Relaxed structures: TiGe2 on AlGaSb2(001)

The contact is strained to fit the semiconductor's face, in one or more orientations, and the learned potential PET-MAD chose the terminations. DFT then relaxed each cell, with the semiconductor's middle held.

A periodic cell with two interfaces (Al8Ga8Ge19Sb19Ti11), relaxed in r2SCAN:
65
Lattice="4.3582 4.3582 0 -4.3582 4.3582 0 0.755 2.2929 39.3228" pbc="T T T"
Al -2.179 6.537 0.772
Al 2.179 6.537 0.772
Sb 0 2.179 2.316
Sb 0 6.537 2.316
Ga 0 4.358 3.848
Ga 0 8.716 3.848
Sb -2.179 4.358 5.38
Sb 2.179 4.358 5.38
Al -2.199 6.539 6.93
Al 2.221 6.536 6.915
Sb 0.019 6.548 8.404
Sb 0.004 2.18 8.522
Ga -0.029 4.436 9.988
Ga -0.005 8.655 10.013
Sb 2.146 4.093 11.52
Sb -2.178 4.581 11.578
Sb -1.116 2.19 13.113
Ti -2.547 6.57 13.521
Ge 0.094 6.705 13.747
Ti -0.486 4.418 14.837
Ge 2.279 4.36 14.82
Ge -3.265 4.454 14.807
Ti 1.779 6.598 15.939
Ge 0.253 2.231 16.019
Ge -1.153 6.602 16.084
Ge -1.913 4.406 17.314
Ge 1.015 4.454 17.32
Ti -0.436 8.805 17.279
Ti -2.638 6.596 18.555
Ge 0.259 6.621 18.561
Ge 3.217 6.594 18.561
Ti -0.461 4.439 19.797
Ge 2.416 4.421 19.796
Ge 1.041 8.792 19.818
Ti 1.738 6.613 21.045
Ge 0.216 2.238 21.055
Ge -1.134 6.611 21.053
Ge -1.896 4.425 22.294
Ge 1.025 4.422 22.268
Ti -0.468 8.791 22.374
Ti -2.55 6.634 23.6
Ge 0.304 6.614 23.553
Ge 3.211 6.611 23.62
Ti -0.559 4.453 24.819
Ge 2.157 4.456 24.838
Ge 1.086 8.826 24.786
Ti 1.723 6.674 25.959
Sb -0.999 6.684 26.428
Sb 0.162 2.329 26.512
Al 2.912 4.694 27.723
Al -1.446 4.345 27.756
Sb 0.728 4.525 29.324
Sb 0.718 8.801 29.323
Ga 0.812 2.304 30.837
Ga 0.765 6.66 30.91
Sb -1.411 6.654 32.42
Sb 2.975 6.654 32.391
Al -1.424 4.472 33.943
Al 2.934 4.472 33.943
Sb 0.755 4.472 35.487
Sb 0.755 8.83 35.487
Ga 0.755 2.293 37.019
Ga 0.755 6.651 37.019
Sb -1.424 6.651 38.551
Sb 2.934 6.651 38.551

A periodic cell with two interfaces (Al16Ga17Ge40Sb37Ti25), relaxed in r2SCAN:
135
Lattice="-8.7165 0 0 -4.3582 -8.7165 0 -0.8593 -0.6328 40.78" pbc="T T T"
Al -10.896 -6.537 0.772
Al -6.537 -6.537 0.772
Al -6.537 -2.179 0.772
Al -2.179 -2.179 0.772
Sb -8.716 -6.537 2.316
Sb -4.358 -6.537 2.316
Sb -8.716 -2.179 2.316
Sb -4.358 -2.179 2.316
Ga -13.075 -8.716 3.848
Ga -8.716 -8.716 3.848
Ga -8.716 -4.358 3.848
Ga -4.358 -4.358 3.848
Sb -10.896 -8.716 5.38
Sb -6.537 -8.716 5.38
Sb -10.896 -4.358 5.38
Sb -6.537 -4.358 5.38
Al -10.874 -6.537 6.889
Al -6.483 -6.523 6.87
Al -6.601 -2.198 6.953
Al -2.07 -2.181 6.993
Sb -8.664 -6.672 8.355
Sb -4.339 -6.504 8.41
Sb -4.364 -2.252 8.389
Sb -8.652 -2.332 8.699
Ga -8.525 -8.831 9.889
Ga -12.64 -8.645 9.897
Ga -4.735 -4.364 9.928
Ga -9.404 -5.41 10.549
Sb -1.869 -0.317 11.271
Sb -10.465 -7.985 11.502
Ti -9.404 -2.982 11.527
Sb -6.772 -4.275 11.749
Sb -3.164 -3.996 12.073
Sb -5.034 -6.681 12.902
Ge -7.612 -1.874 13.064
Ti -9.481 -5.784 13.321
Ti -2.902 -1.563 13.486
Ge -7.488 -7.546 13.883
Ti -11.567 -8.197 14.05
Ti -5.153 -3.808 14.055
Ge -9.479 -3.183 14.123
Ge -5.161 -1.169 14.629
Ge -2.958 -5.525 14.67
Ge -0.791 -0.448 14.825
Ge -7.342 -4.871 14.863
Ge -9.489 -7.218 15.544
Ge -2.989 -2.837 15.635
Ti -5.165 -6.539 15.706
Ti -7.311 -2.194 15.761
Ti -7.293 -8.872 16.332
Ti -9.499 -4.536 16.395
Ge -11.686 -8.244 16.587
Ge -5.177 -3.911 16.601
Ge -7.335 -6.2 17.119
Ge -9.49 -1.816 17.161
Ge -5.126 -1.177 17.328
Ge -11.669 -5.536 17.377
Ge -5.131 -7.861 17.984
Ge -7.325 -3.521 17.995
Ti -9.5 -7.208 18.189
Ti -2.958 -2.866 18.207
Ti -5.136 -5.219 18.829
Ti -7.314 -0.867 18.81
Ge -7.323 -8.905 18.977
Ge -9.511 -4.562 19.042
Ge -11.674 -6.892 19.619
Ge -5.136 -2.534 19.631
Ge -7.332 -6.231 19.793
Ge -9.51 -1.868 19.822
Ge -9.489 -8.562 20.406
Ge -2.94 -4.179 20.481
Ti -5.149 -7.867 20.608
Ti -7.348 -3.51 20.593
Ti -2.972 -1.52 21.236
Ti -9.476 -5.893 21.338
Ge -7.341 -0.843 21.411
Ge -5.127 -5.199 21.453
Ge -7.317 -7.548 22.077
Ge -9.51 -3.236 22.17
Ge -11.659 -6.845 22.305
Ge -5.156 -2.605 22.304
Ge -7.293 -4.845 22.81
Ge -0.856 -0.548 22.847
Ti -9.535 -8.602 22.96
Ti -2.992 -4.147 23.133
Ti -5.153 -6.639 23.578
Ti -7.395 -2.164 23.601
Ge -3.142 -1.423 23.894
Ge -9.435 -6.152 24.18
Ge -11.762 -8.265 24.484
Ge -7.245 -7.435 24.799
Ge -9.39 -3.057 24.915
Ge -5.448 -2.709 25.154
Ge -4.385 -4.941 25.297
Ti -7.142 -4.802 25.274
Ti -0.946 -0.468 25.469
Ti -9.17 -8.98 25.669
Ti -2.93 -2.812 26.009
Ga -9.604 -5.04 26.478
Sb -7.313 -0.564 27.358
Sb -2.837 -0.591 27.677
Sb -3.166 -5.051 27.78
Sb -7.288 -5.011 27.954
Al -7.414 -2.629 29.143
Al -11.797 -7.388 29.206
Al -3.049 -2.742 29.267
Al -7.391 -7.237 29.371
Sb -9.632 -7.193 30.789
Sb -5.189 -7.197 30.843
Sb -9.556 -2.785 30.761
Sb -5.259 -2.771 30.756
Ga -9.558 -4.98 32.291
Ga -5.207 -4.961 32.303
Ga -5.233 -0.636 32.341
Ga -0.871 -0.658 32.357
Sb -7.387 -4.992 33.84
Sb -3.024 -4.98 33.836
Sb -7.404 -0.641 33.872
Sb -3.053 -0.631 33.867
Al -11.755 -7.17 35.4
Al -7.397 -7.17 35.4
Al -7.397 -2.812 35.4
Al -3.038 -2.812 35.4
Sb -9.576 -7.17 36.944
Sb -5.217 -7.17 36.944
Sb -9.576 -2.812 36.944
Sb -5.217 -2.812 36.944
Ga -9.576 -4.991 38.476
Ga -5.217 -4.991 38.476
Ga -5.217 -0.633 38.476
Ga -0.859 -0.633 38.476
Sb -7.397 -4.991 40.008
Sb -3.038 -4.991 40.008
Sb -7.397 -0.633 40.008
Sb -3.038 -0.633 40.008

A periodic cell with two interfaces (Al14Ga16Ge47Sb32Ti26), relaxed in r2SCAN:
135
Lattice="-8.7165 0 0 -4.3582 -8.7165 0 -1.4252 -1.6444 39.1324" pbc="T T T"
Al -10.896 -6.537 0.772
Al -6.537 -6.537 0.772
Al -6.537 -2.179 0.772
Al -2.179 -2.179 0.772
Sb -8.717 -6.537 2.316
Sb -4.358 -6.537 2.316
Sb -8.717 -2.179 2.316
Sb -4.358 -2.179 2.316
Ga -13.075 -8.716 3.848
Ga -8.716 -8.716 3.848
Ga -8.717 -4.358 3.848
Ga -4.358 -4.358 3.848
Sb -10.896 -8.716 5.38
Sb -6.537 -8.716 5.38
Sb -10.896 -4.358 5.38
Sb -6.537 -4.358 5.38
Al -10.86 -6.53 6.939
Al -6.527 -6.537 6.949
Al -6.576 -2.18 6.897
Al -2.203 -2.184 6.91
Sb -4.403 -2.183 8.415
Sb -8.741 -2.136 8.442
Sb -8.697 -6.57 8.541
Sb -4.325 -6.48 8.469
Ga -8.521 -8.815 10.043
Ga -12.892 -8.66 9.985
Ga -8.846 -4.32 9.984
Ga -4.555 -4.294 10.023
Sb -11.078 -4.486 11.533
Sb -10.705 -9.019 11.589
Sb -6.281 -8.8 11.551
Sb -6.767 -4.49 11.652
Ti -8.967 -2.543 12.57
Ge -10.35 -7.004 13.434
Ti -7.516 -6.978 13.536
Ge -2.761 -2.683 13.548
Ti -5.56 -2.603 13.538
Ge -4.594 -7.109 13.604
Ge -8.492 -9.285 14.103
Ge -8.956 -4.828 14.075
Ge -5.969 -5.043 14.233
Ge -7.483 -1.044 14.224
Ti -3.248 -5.083 14.318
Ti -1.32 -0.613 14.281
Ti -9.979 -3.284 15.868
Ge -7.072 -3.292 15.882
Ti -12.062 -7.671 15.982
Ge -9.181 -7.64 15.983
Ge -6.295 -7.596 15.967
Ge -4.136 -3.268 15.972
Ti -5.641 -1.253 16.492
Ge -10.621 -5.625 16.574
Ti -7.763 -5.612 16.58
Ge -2.703 -1.253 16.608
Ge -4.8 -5.664 16.68
Ge -8.563 -1.278 16.66
Ge -10.695 -8.278 18.357
Ti -7.774 -8.274 18.423
Ge -8.538 -3.922 18.374
Ti -5.633 -3.906 18.376
Ge -2.698 -3.923 18.415
Ge -4.894 -8.273 18.476
Ti -12.142 -6.265 19.043
Ge -6.374 -6.237 19.009
Ge -4.197 -1.896 19.025
Ge -9.253 -6.289 19.077
Ge -7.079 -1.912 19.059
Ti -1.274 -1.907 19.053
Ti -12.17 -8.899 20.83
Ge -9.272 -8.908 20.843
Ge -6.395 -8.903 20.829
Ti -10.001 -4.533 20.797
Ge -7.086 -4.543 20.832
Ge -4.214 -4.538 20.782
Ge -10.743 -6.869 21.478
Ti -7.843 -6.888 21.463
Ge -4.927 -6.904 21.482
Ge -2.762 -2.551 21.505
Ge -8.573 -2.511 21.45
Ti -5.651 -2.529 21.475
Ge -8.597 -5.158 23.218
Ti -5.655 -5.165 23.245
Ge -11.541 -5.113 23.248
Ge -13.701 -9.512 23.29
Ge -10.768 -9.536 23.263
Ti -7.834 -9.533 23.291
Ti -12.227 -7.495 23.833
Ge -9.29 -7.54 23.91
Ge -6.48 -7.446 23.901
Ge -7.12 -3.186 23.897
Ti -10.061 -3.14 23.943
Ge -4.261 -3.109 24.004
Ti -10.103 -5.733 25.508
Ti -7.882 -1.392 25.611
Ge -4.275 -5.811 25.657
Ge -2.092 -1.469 25.815
Ge -7.261 -5.849 26.042
Ge -5.125 -1.414 26
Ge -8.601 -3.768 26.098
Ge -5.061 -8.097 26.205
Ge -10.819 -7.999 26.21
Ti -5.733 -3.805 26.275
Ti -7.913 -8.211 26.541
Ge -2.91 -3.844 26.481
Al -12.292 -8.901 28.219
Al -7.845 -2.726 28.232
Ti -3.586 -1.958 28.17
Sb -9.797 -8.195 29.046
Sb -6.082 -8.217 29.047
Sb -10.195 -3.756 29.095
Sb -5.574 -3.835 29.112
Ga -10.107 -6.009 30.616
Ga -5.809 -6.047 30.641
Ga -5.729 -1.612 30.671
Ga -1.527 -1.603 30.735
Sb -7.961 -5.982 32.2
Sb -3.596 -6.026 32.152
Sb -7.969 -1.628 32.17
Sb -3.642 -1.655 32.313
Al -12.321 -8.182 33.752
Al -7.962 -8.182 33.752
Al -7.962 -3.823 33.752
Al -3.604 -3.823 33.752
Sb -10.142 -8.182 35.297
Sb -5.783 -8.182 35.297
Sb -10.142 -3.823 35.297
Sb -5.783 -3.823 35.297
Ga -10.142 -6.003 36.829
Ga -5.783 -6.003 36.829
Ga -5.783 -1.644 36.829
Ga -1.425 -1.644 36.829
Sb -7.962 -6.003 38.36
Sb -3.604 -6.003 38.36
Sb -7.962 -1.644 38.36
Sb -3.604 -1.644 38.36
